Relaxed structures: Fd-3m ScNi2(111) on P63/mmc Co(0001)

1 cell of ScNi2(111) on 4 of Co(0001), with [1-10] along [11-20]; the film is strained by +2.0% and +2.0% in the plane and −1.3% along its normal. The learned potential PET-MAD placed the film on the substrate, for up to three pairs of terminations. DFT then relaxed up to 6 Å on each side of the interface, with the rest of the substrate held and the rest of the film rigid, and the same atoms of each slab alone.

The interface (24 Co, 12 Ni and 6 Sc atoms), relaxed in r2SCAN+rVV10:
42
Lattice="4.9325 0 0 -2.4663 4.2717 0 0 0 35.84" pbc="T T F"
Co 0 1.424 6.946
Co 2.466 1.424 6.946
Co -1.233 3.56 6.946
Co 1.233 3.56 6.946
Co 1.233 0.712 8.947
Co 3.699 0.712 8.947
Co 0 2.848 8.947
Co 2.466 2.848 8.947
Co 0 1.424 10.948
Co 2.466 1.424 10.948
Co -1.233 3.56 10.948
Co 1.233 3.56 10.948
Co 1.241 0.708 12.914
Co 3.705 0.709 12.914
Co 0.007 2.844 12.915
Co 2.474 2.843 12.914
Co -0.007 1.429 14.961
Co 2.458 1.429 14.971
Co -1.239 3.563 14.963
Co 1.225 3.563 14.961
Co 1.21 0.698 16.929
Co 3.723 0.698 16.928
Co 0 2.847 16.925
Co 2.467 2.875 16.93
Ni -1.218 2.134 18.901
Ni 1.232 2.136 18.899
Ni 0.008 4.258 18.901
Sc -2.455 4.264 19.896
Ni 2.47 1.42 20.8
Sc 0.009 2.841 21.223
Ni 1.223 0.699 22.685
Ni 3.715 0.701 22.687
Ni 2.471 2.859 22.685
Sc 0.005 2.845 24.158
Ni 2.468 4.266 24.632
Sc 2.47 1.42 25.031
Ni 0.002 1.412 26.588
Ni -1.235 3.555 26.587
Ni 1.236 3.554 26.587
Sc 2.474 1.416 27.94
Ni 0.004 2.84 28.509
Sc 2.471 4.262 28.946

The strained slab of Fd-3m ScNi2(111) alone (12 Ni and 6 Sc atoms), relaxed in r2SCAN+rVV10:
18
Lattice="4.9325 0 0 -2.4663 4.2717 0 0 0 23.04" pbc="T T F"
Ni -1.213 2.141 6.526
Ni 1.222 2.141 6.52
Ni 0.005 4.25 6.526
Sc -2.463 4.269 7.613
Ni 2.469 1.42 8.353
Sc 0.004 2.844 8.781
Ni 1.234 0.705 10.262
Ni 3.708 0.705 10.257
Ni 2.47 2.847 10.261
Sc 0.008 2.841 11.725
Ni -2.462 4.263 12.199
Sc 2.473 1.417 12.598
Ni 0.005 1.409 14.154
Ni -1.232 3.551 14.154
Ni 1.239 3.551 14.154
Sc 2.477 1.413 15.507
Ni 0.008 2.837 16.076
Sc -2.458 4.259 16.513

The interface (24 Co, 12 Ni and 6 Sc atoms), relaxed in r2SCAN+rVV10:
42
Lattice="4.9325 0 0 -2.4663 4.2717 0 0 0 35.84" pbc="T T F"
Co 0 1.424 7.083
Co 2.466 1.424 7.083
Co -1.233 3.56 7.083
Co 1.233 3.56 7.083
Co 1.233 0.712 9.084
Co 3.699 0.712 9.084
Co 0 2.848 9.084
Co 2.466 2.848 9.084
Co 0 1.424 11.085
Co 2.466 1.424 11.085
Co -1.233 3.56 11.085
Co 1.233 3.56 11.085
Co 1.239 0.709 13.036
Co 3.704 0.71 13.045
Co 0.004 2.845 13.045
Co 2.47 2.846 13.043
Co 0.006 1.421 15.086
Co 2.455 1.423 15.083
Co -1.237 3.567 15.085
Co 1.23 3.563 15.11
Co 3.696 0.752 17.029
Co -0.029 2.83 17.033
Co 2.495 2.827 17.033
Co 1.231 0.706 17.097
Sc 1.243 3.583 19.131
Ni -1.222 2.155 19.158
Sc 1.242 0.738 19.791
Ni 3.711 0.766 21.252
Ni -0.017 2.853 21.25
Ni 2.508 2.852 21.25
Sc 1.252 0.729 22.725
Ni 1.246 3.579 23.171
Sc -1.219 2.156 23.668
Ni 0.004 0.02 25.11
Ni 2.483 0.019 25.11
Ni 1.243 2.165 25.114
Sc -1.222 2.155 26.606
Ni 1.243 0.732 27.011
Sc 1.245 3.578 27.758
Ni -1.222 3.55 28.849
Ni -0.013 1.455 28.85
Ni 2.501 1.454 28.85

The strained slab of Fd-3m ScNi2(111) alone (12 Ni and 6 Sc atoms), relaxed in r2SCAN+rVV10:
18
Lattice="4.9325 0 0 -2.4663 4.2717 0 0 0 23.04" pbc="T T F"
Sc 1.246 3.576 6.497
Ni -1.21 2.147 6.954
Sc 1.244 0.729 7.582
Ni 3.718 0.714 8.877
Ni 0.029 2.868 8.877
Ni 2.477 2.866 8.879
Sc 1.254 0.726 10.448
Ni 1.248 3.576 10.843
Sc -1.221 2.154 11.296
Ni 0.006 0.017 12.773
Ni 2.485 0.017 12.773
Ni 1.245 2.163 12.777
Sc -1.22 2.153 14.269
Ni 1.245 0.729 14.674
Sc 1.247 3.575 15.42
Ni -0.011 1.453 16.513
Ni 2.503 1.452 16.513
Ni -1.22 3.548 16.512

The interface (24 Co, 12 Ni and 6 Sc atoms), relaxed in r2SCAN+rVV10:
42
Lattice="4.9325 0 0 -2.4663 4.2717 0 0 0 35.84" pbc="T T F"
Co 0 1.424 6.883
Co 2.466 1.424 6.883
Co -1.233 3.56 6.883
Co 1.233 3.56 6.883
Co 1.233 0.712 8.884
Co 3.699 0.712 8.884
Co 0 2.848 8.884
Co 2.466 2.848 8.884
Co 0 1.424 10.886
Co 2.466 1.424 10.886
Co -1.233 3.56 10.886
Co 1.233 3.56 10.886
Co 1.248 0.703 12.839
Co 2.484 2.838 12.845
Co 3.712 0.707 12.851
Co 0.011 2.84 12.851
Co 0.026 1.409 14.899
Co 2.464 1.422 14.905
Co 1.258 3.546 14.883
Co -1.232 3.564 14.905
Co 3.71 0.701 16.775
Co 0.015 2.845 16.775
Co 2.517 2.819 16.894
Co 1.299 0.674 16.977
Ni -0.062 1.46 18.708
Sc 1.213 3.572 19.099
Ni 2.448 1.441 19.193
Ni -1.256 3.567 19.194
Sc 0.339 1.229 21.055
Ni 0.195 4.159 21.33
Sc 2.807 2.651 21.834
Ni 3.957 0.548 23.29
Ni 0.271 2.707 23.29
Ni 1.501 0.558 23.357
Sc 2.7 2.715 24.805
Ni 0.231 1.29 25.247
Sc 0.233 4.138 25.701
Ni -1.002 2.005 27.163
Ni 1.464 2.002 27.164
Ni -2.237 4.135 27.163
Sc 0.235 4.142 28.629
Ni 2.696 2.717 29.021

The strained slab of Fd-3m ScNi2(111) alone (12 Ni and 6 Sc atoms), relaxed in r2SCAN+rVV10:
18
Lattice="4.9325 0 0 -2.4663 4.2717 0 0 0 24" pbc="T T F"
Sc 0.263 1.269 6.593
Ni 2.732 1.288 7.859
Ni -0.985 3.393 7.859
Ni 1.517 3.393 7.869
Sc 0.26 1.271 9.388
Ni 0.256 4.122 9.758
Sc 2.723 2.697 10.245
Ni 1.498 0.558 11.72
Ni 3.954 0.557 11.718
Ni 0.26 2.702 11.719
Sc 2.729 2.696 13.208
Ni 0.26 1.271 13.65
Sc 0.262 4.12 14.104
Ni -0.973 1.986 15.566
Ni 1.493 1.984 15.566
Ni -2.208 4.117 15.565
Sc 0.264 4.123 17.032
Ni 2.725 2.699 17.423
